Relaxed crystal structures

NaCu4Sb2 (R-3m), relaxed in rev-vdW-DF2:
{"group": "R-3m", "cell": {"a": 4.262, "c": 25.372}, "sites": [["Na", "3a", 0, 0, 0], ["Cu", "6c", 0, 0, 0.1437], ["Cu", "6c", 0, 0, 0.4499], ["Sb", "6c", 0, 0, 0.2496]]}

KCu4As2 (R-3m), relaxed in rev-vdW-DF2:
{"group": "R-3m", "cell": {"a": 4.11, "c": 25.766}, "sites": [["K", "3a", 0, 0, 0], ["Cu", "6c", 0, 0, 0.1456], ["Cu", "6c", 0, 0, 0.4459], ["As", "6c", 0, 0, 0.2421]]}

Li2BaMg2Ge2 (R-3m), relaxed in rev-vdW-DF2:
{"group": "R-3m", "cell": {"a": 4.582, "c": 26.124}, "sites": [["Li", "6c", 0, 0, 0.4298], ["Ba", "3a", 0, 0, 0], ["Mg", "6c", 0, 0, 0.1361], ["Ge", "6c", 0, 0, 0.2437]]}

Sn4As3 (R-3m), relaxed in rev-vdW-DF2:
{"group": "R-3m", "cell": {"a": 4.128, "c": 36.517}, "sites": [["Sn", "6c", 0, 0, 0.1353], ["Sn", "6c", 0, 0, 0.2891], ["As", "3a", 0, 0, 0], ["As", "6c", 0, 0, 0.4296]]}

Na5Sn2 (R-3m), relaxed in rev-vdW-DF2:
{"group": "R-3m", "cell": {"a": 5.412, "c": 22.394}, "sites": [["Na", "3a", 0, 0, 0], ["Na", "6c", 0, 0, 0.1441], ["Na", "6c", 0, 0, 0.2865], ["Sn", "6c", 0, 0, 0.4327]]}

SrAg4Sb2 (R-3m), relaxed in rev-vdW-DF2:
{"group": "R-3m", "cell": {"a": 4.741, "c": 24.963}, "sites": [["Sr", "3a", 0, 0, 0], ["Ag", "6c", 0, 0, 0.1433], ["Ag", "6c", 0, 0, 0.4364], ["Sb", "6c", 0, 0, 0.2567]]}

CaCu4As2 (R-3m), relaxed in rev-vdW-DF2:
{"group": "R-3m", "cell": {"a": 4.141, "c": 22.496}, "sites": [["Ca", "3a", 0, 0, 0], ["Cu", "6c", 0, 0, 0.1454], ["Cu", "6c", 0, 0, 0.4371], ["As", "6c", 0, 0, 0.2542]]}

Bi4Se3 (R-3m), relaxed in rev-vdW-DF2:
{"group": "R-3m", "cell": {"a": 4.303, "c": 40.216}, "sites": [["Bi", "6c", 0, 0, 0.1449], ["Bi", "6c", 0, 0, 0.2874], ["Se", "3a", 0, 0, 0], ["Se", "6c", 0, 0, 0.4173]]}

Li2BaMg2Si2 (R-3m), relaxed in rev-vdW-DF2:
{"group": "R-3m", "cell": {"a": 4.549, "c": 26.018}, "sites": [["Li", "6c", 0, 0, 0.4298], ["Ba", "3a", 0, 0, 0], ["Mg", "6c", 0, 0, 0.1358], ["Si", "6c", 0, 0, 0.2426]]}
